Relaxed structures: Hg0.25Mg0.75S0.875Se0.125/In0.375Ga0.625P0.375Sb0.625 on InP(110)

Each layer is strained to the substrate's lattice, and an alloy is one quasirandom cell.

Bulk Hg0.25Mg0.75S0.875Se0.125, strained in its (110) plane (4 Hg, 12 Mg, 14 S and 2 Se atoms), relaxed in r2SCAN+rVV10:
32
Lattice="8.3226 0 0 0 11.77 0 0 0 7.9394" pbc="T T T"
S 2.094 4.304 0.987
S 6.218 4.359 1.035
Hg 0.007 5.829 0.973
Hg 4.145 5.896 0.998
S 2.181 10.268 0.989
S 6.158 10.28 0.981
Hg 0.019 11.679 1.008
Mg 4.159 11.752 1.001
Mg 6.238 2.832 2.948
S 0.011 1.521 3.041
S 4.152 1.471 2.972
Mg 2.085 2.893 3.005
Mg 2.141 8.888 3.005
Mg 6.18 8.884 3.006
Se 0.011 7.473 3.058
S 4.149 7.467 3.056
Se 6.245 4.513 4.882
Mg 0 11.73 4.939
Mg 4.157 11.742 4.935
S 2.115 4.417 4.972
Mg 0.112 5.86 5.047
Mg 4.093 5.923 4.968
S 2.084 10.361 4.969
S 6.233 10.369 4.973
S 4.051 1.39 6.936
S 0.069 1.455 6.882
Hg 6.193 2.812 6.919
Mg 2.084 2.891 6.919
S 0.014 7.47 6.898
S 4.15 7.464 6.882
Mg 2.083 8.84 6.926
Mg 6.241 8.828 6.919

A superlattice of the two layers (20 Ga, 8 Hg, 12 In, 24 Mg, 12 P, 28 S, 20 Sb and 4 Se atoms), relaxed in r2SCAN:
128
Lattice="8.3226 0 0 0 11.77 0 0 0 33.1349" pbc="T T T"
Hg 8.316 0.064 0.838
Hg 0.037 5.707 0.916
Hg 4.159 5.866 0.922
Mg 4.146 11.745 0.907
S 2.151 4.116 0.989
S 2.172 10.244 1.008
S 6.129 10.255 1.004
S 6.207 4.21 1.097
S 4.151 1.301 2.982
Mg 6.24 2.635 2.973
Mg 2.095 2.709 3.026
Mg 2.147 8.739 2.988
Mg 6.171 8.723 2.998
S 0.019 1.36 3.117
Se 0.015 7.34 3.103
S 4.144 7.333 3.1
Se 6.231 4.365 4.861
S 2.101 4.271 4.96
Mg 4.077 5.772 4.981
S 2.096 10.198 4.958
S 6.229 10.205 4.974
Mg 0.007 11.535 4.969
Mg 4.156 11.57 4.952
Mg 0.09 5.723 5.059
S 4.061 1.232 6.943
S 0.092 1.282 6.897
Hg 6.221 2.641 6.867
Mg 2.098 2.741 6.902
S 0.016 7.316 6.919
S 4.155 7.299 6.904
Mg 2.091 8.678 6.905
Mg 6.24 8.668 6.922
S 2.106 4.14 8.911
S 6.232 4.172 8.949
Hg 0.005 5.661 8.916
Hg 4.172 5.72 8.95
S 2.193 10.119 8.889
S 6.153 10.114 8.936
Hg 0.017 11.521 8.973
Mg 4.164 11.601 8.952
Mg 6.236 2.644 10.852
Mg 2.105 2.732 10.909
Mg 2.167 8.729 10.872
S 4.155 1.291 10.958
S 0.024 1.358 11.015
Se 0.029 7.322 10.994
S 4.149 7.289 11.026
Mg 6.173 8.703 10.95
Se 6.233 4.324 12.756
S 2.105 10.239 12.803
S 2.106 4.239 12.881
Mg 0.073 5.673 12.945
Mg 4.104 5.729 12.928
S 6.238 10.202 12.913
Mg 8.317 11.544 12.894
Mg 4.188 11.569 12.941
Mg 2.106 2.569 14.713
S 8.309 7.411 14.736
Mg 2.099 8.698 14.68
S 4.172 7.365 14.825
S 0.043 1.213 14.886
Hg 6.205 2.737 14.938
S 4.123 1.152 15.015
Mg 6.21 8.832 14.953
Sb 2.153 4.223 16.905
In 0.142 6.058 16.883
Sb 6.261 4.483 16.965
Sb 2.185 10.243 16.987
In 4.101 6.133 17.087
P 6.09 10.384 17.063
In 8.222 0.013 17.185
Ga 4.222 0.052 17.189
Ga 2.112 2.856 19.136
Sb 8.295 7.678 19.083
Ga 6.061 9.097 19.058
P 4.095 1.504 19.159
P 0.052 1.618 19.185
P 4.214 7.573 19.185
Ga 2.277 8.926 19.218
In 6.195 2.988 19.265
Ga 0.017 0.219 21.065
Ga 4.27 6.097 21.071
P 6.062 4.585 21.236
In 8.188 5.927 21.221
Ga 4.14 0.352 21.287
Sb 2.221 4.435 21.252
Sb 2.125 10.517 21.261
Sb 6.195 10.552 21.274
Sb 0.048 1.596 23.293
In 6.051 3.116 23.298
Sb 4.185 7.57 23.297
P 4.129 1.48 23.439
Ga 2.29 2.933 23.424
Sb 8.248 7.691 23.378
Ga 2.095 9.084 23.416
Ga 6.163 9.254 23.594
In 0.084 6.035 25.542
Ga 4.227 0.244 25.595
In 8.183 0.154 25.703
Sb 2.163 4.284 25.651
Sb 6.209 4.472 25.673
In 4.123 6.204 25.714
Sb 2.183 10.407 25.675
P 6.063 10.5 25.652
Ga 6.048 9.121 27.642
P 4.105 1.482 27.739
Sb 8.286 7.71 27.706
P 0.044 1.591 27.821
Ga 2.116 2.791 27.8
P 4.209 7.606 27.813
Ga 2.272 8.94 27.857
In 6.19 2.968 27.969
Ga 0.026 0.192 29.684
Ga 4.257 6.117 29.671
In 8.202 5.982 29.847
Ga 4.121 0.381 29.875
Sb 2.21 4.463 29.862
P 6.072 4.628 29.912
Sb 6.181 10.551 29.884
Sb 2.131 10.489 29.956
Sb 0.06 1.669 31.83
Sb 4.168 7.497 31.922
P 4.095 1.517 31.97
In 6.03 3.131 31.98
Ga 2.29 2.996 32.075
Sb 8.304 7.568 32.111
Ga 6.21 9.089 32.122
Ga 2.098 9.049 32.153
